Relaxed structures: Pnma CoB(210) on Pnma MoO3(100)

1 cell of CoB(210) on 2 of MoO3(100), with [001] along [010]; the film is strained by −1.7% and −5.0% in the plane and +3.2% along its normal. The learned potential PET-MAD placed the film on the substrate, for up to three pairs of terminations. DFT then relaxed up to 6 Å on each side of the interface, with the rest of the substrate held and the rest of the film rigid, and the same atoms of each slab alone.

The strained slab of Pnma CoB(210) alone (24 B and 24 Co atoms), relaxed in r2SCAN+rVV10:
48
Lattice="3.6869 0 0 0 7.8029 0 0 0 24" pbc="T T F"
B 2.341 1.917 6.649
B 3.2 5.818 6.649
Co 3.201 3.78 6.81
Co 2.34 7.682 6.81
Co 0.478 1.474 7.21
B 1.369 3.289 7.213
Co 1.376 5.375 7.21
B 0.486 7.19 7.212
B 3.218 0.295 8.58
B 2.323 4.196 8.58
Co 2.318 2.15 8.758
Co 3.223 6.051 8.758
Co 0.474 3.722 9.194
Co 1.38 7.623 9.195
B 0.48 1.653 9.338
B 1.374 5.554 9.339
B 3.229 2.572 10.616
B 2.312 6.473 10.616
Co 3.234 0.497 10.756
Co 2.307 4.399 10.756
Co 1.392 2.085 11.21
Co 0.462 5.987 11.211
B 1.382 0.014 11.373
B 0.473 3.916 11.373
B 2.314 0.948 12.63
B 3.228 4.85 12.63
Co 3.235 2.778 12.79
Co 2.307 6.679 12.791
Co 0.456 0.464 13.226
Co 1.398 4.365 13.224
B 1.386 2.296 13.374
B 0.469 6.198 13.374
B 2.31 3.196 14.654
B 3.23 7.097 14.654
Co 2.308 1.127 14.768
Co 3.233 5.028 14.767
Co 0.461 2.7 15.221
Co 1.392 6.601 15.221
B 0.465 0.658 15.393
B 1.39 4.559 15.391
B 3.213 1.542 16.78
Co 2.319 3.356 16.763
B 2.329 5.444 16.784
Co 3.222 7.258 16.762
Co 1.364 1.048 17.133
Co 0.491 4.949 17.13
B 0.501 2.926 17.348
B 1.353 6.826 17.346
